Relaxed structures from a DFT study of the Te vacancy at the intrinsic stacking fault on (111) in ZnTe (F-43m)

They can include metastable forms and reference structures, such as a clean host or a free molecule. Learned potentials proposed many of the starting structures, and made any amorphous part.

A guest at one site (Te95Zn96), relaxed in r2SCAN:
191
Lattice="12.9704 -7.4884 0 0 14.9769 0 0 0 28.2747" pbc="T T T"
Zn 10.77 -3.722 0.025
Zn 2.165 4.266 0.159
Zn 12.521 7.225 0.16
Te 4.225 0.057 2.329
Te 6.441 -3.706 2.612
Te 10.757 -3.714 2.649
Te 8.592 0.02 2.612
Te 12.94 0.017 2.63
Te 6.461 3.749 2.624
Te 10.791 3.759 2.625
Te 4.302 7.497 2.625
Te 8.617 7.507 2.63
Te 2.146 11.252 2.624
Te 12.965 -7.475 2.678
Te 2.148 3.743 2.678
Zn 6.333 -1.16 3.396
Zn 12.905 -4.954 3.514
Zn 2.251 -1.211 3.479
Zn 10.756 -1.204 3.513
Zn 4.336 2.401 3.479
Zn 8.623 2.508 3.505
Zn 12.958 2.519 3.512
Zn 6.46 6.241 3.512
Zn 10.767 6.247 3.532
Zn 2.135 6.274 3.532
Zn 4.301 10 3.505
Zn 8.583 10.009 3.513
Te 2.154 -1.234 6.13
Te 6.438 -1.22 6.08
Te 4.308 2.496 6.13
Te 8.619 -4.977 6.157
Te 12.955 -4.983 6.157
Te 10.782 -1.231 6.157
Te 8.63 2.504 6.155
Te 12.956 2.508 6.158
Te 6.468 6.248 6.158
Te 2.142 6.253 6.169
Te 10.789 6.252 6.169
Te 4.308 9.996 6.155
Zn 10.784 -6.223 7.041
Zn 4.314 -2.477 7.031
Zn 8.594 -2.465 7.007
Zn 12.944 -2.483 7.041
Zn 6.464 1.247 7.031
Zn 2.156 1.252 7.035
Zn 10.792 1.264 7.047
Zn 4.309 4.989 7.031
Zn 8.626 4.995 7.047
Zn 12.967 5.007 7.031
Zn 6.463 8.744 7.047
Zn 2.15 8.754 7.048
Te 10.8 -6.233 9.687
Te 4.32 -2.49 9.68
Te 8.629 -2.486 9.664
Te 12.96 -2.492 9.687
Te 6.478 1.249 9.679
Te 2.156 1.252 9.682
Te 10.802 1.253 9.693
Te 4.316 4.991 9.681
Te 8.64 4.995 9.692
Te 12.968 5 9.681
Te 2.156 8.741 9.692
Te 6.478 8.74 9.693
Zn 12.966 -7.483 10.577
Zn 6.481 -3.737 10.579
Zn 10.792 -3.734 10.569
Zn 4.319 0.003 10.577
Zn 8.639 0.001 10.579
Zn 12.965 0.004 10.582
Zn 2.155 3.746 10.577
Zn 6.478 3.743 10.577
Zn 10.808 3.751 10.579
Zn 4.318 7.486 10.579
Zn 8.641 7.492 10.582
Zn 2.16 11.24 10.577
Te 6.496 -3.745 13.237
Te 10.813 -3.747 13.229
Te 0.006 -0.001 13.234
Te 4.329 -0.003 13.234
Te 8.653 -0.009 13.237
Te 2.166 3.74 13.234
Te 6.49 3.738 13.234
Te 10.818 3.743 13.236
Te 0.007 7.483 13.238
Te 4.329 7.481 13.236
Te 8.655 7.486 13.238
Te 2.169 11.231 13.234
Zn 10.817 -6.24 14.134
Zn 4.333 -2.5 14.131
Zn 8.661 -2.504 14.146
Zn 2.168 1.244 14.133
Zn 6.493 1.242 14.131
Zn 10.815 1.244 14.127
Zn 0.004 4.985 14.134
Zn 4.328 4.983 14.134
Zn 8.653 4.987 14.13
Zn 2.169 8.734 14.13
Zn 6.492 8.733 14.127
Zn 0.01 12.481 14.134
Te 10.831 -6.25 16.792
Te 4.347 -2.506 16.786
Te 8.687 -2.519 16.805
Te 2.182 1.237 16.789
Te 6.506 1.233 16.786
Te 10.827 1.239 16.781
Te 0.02 4.979 16.792
Te 4.336 4.974 16.789
Te 8.661 4.98 16.784
Te 2.18 8.731 16.784
Te 6.503 8.726 16.781
Te 0.023 12.479 16.789
Zn 6.511 -3.755 17.675
Zn 10.851 -3.768 17.723
Zn 0.022 -0.003 17.693
Zn 4.344 -0.012 17.68
Zn 8.67 -0.016 17.675
Zn 2.176 3.727 17.693
Zn 6.501 3.728 17.681
Zn 10.831 3.737 17.664
Zn 0.019 7.479 17.67
Zn 4.341 7.473 17.664
Zn 8.665 7.477 17.67
Zn 2.184 11.228 17.681
Te 6.524 -3.76 20.32
Te 0.035 -0.009 20.344
Te 4.353 -0.017 20.323
Te 8.68 -0.025 20.32
Te 2.187 3.719 20.344
Te 6.506 3.718 20.327
Te 10.842 3.733 20.308
Te 0.026 7.473 20.315
Te 4.35 7.466 20.308
Te 8.674 7.474 20.315
Te 2.195 11.228 20.327
Te 10.893 -3.792 20.382
Zn 8.688 -5.005 21.202
Zn 2.195 -1.251 21.238
Zn 6.514 -1.264 21.214
Zn 10.841 -1.277 21.202
Zn 4.343 2.469 21.238
Zn 8.683 2.479 21.182
Zn 2.188 6.223 21.195
Zn 6.514 6.219 21.19
Zn 10.838 6.227 21.195
Zn 0.033 9.97 21.19
Zn 4.357 9.963 21.182
Zn 0.091 2.444 21.364
Te 8.706 2.481 23.826
Te 2.18 6.222 23.843
Te 6.514 6.217 23.841
Te 10.834 6.235 23.843
Te 4.366 9.941 23.826
Te 0.035 9.972 23.841
Te 8.702 -5.01 23.852
Te 6.496 -1.254 23.853
Te 10.851 -1.286 23.852
Te 2.209 -1.226 23.882
Te 4.328 2.444 23.882
Te 0.234 2.361 24.043
Zn 10.906 -6.229 24.68
Zn 8.657 -2.501 24.706
Zn 10.852 1.222 24.714
Zn 6.538 1.277 24.718
Zn 0.039 4.902 24.679
Zn 4.342 4.945 24.665
Zn 8.677 4.971 24.714
Zn 2.196 8.721 24.714
Zn 6.53 8.713 24.714
Zn 4.325 12.42 24.717
Zn 0.05 12.489 24.665
Zn 2.496 1.055 25.412
Te 4.293 -2.409 27.347
Te 6.394 1.232 27.347
Te 4.369 5.008 27.342
Te 0.009 12.433 27.342
Te 10.767 -6.209 27.358
Te 8.633 -2.487 27.362
Te 12.923 -2.475 27.357
Zn 3.758 0.327 27.439
Te 10.764 1.246 27.366
Te 8.636 5.002 27.368
Te 2.149 8.742 27.368
Te 6.465 8.777 27.366
Zn 6.434 -3.68 28.239
Zn 8.566 0.013 28.239
Zn 12.936 0.042 28.258
Zn 6.507 3.688 28.254
Zn 10.784 3.732 28.25
Zn 4.322 7.516 28.25
Zn 8.593 7.498 28.258
Zn 2.221 11.243 28.254
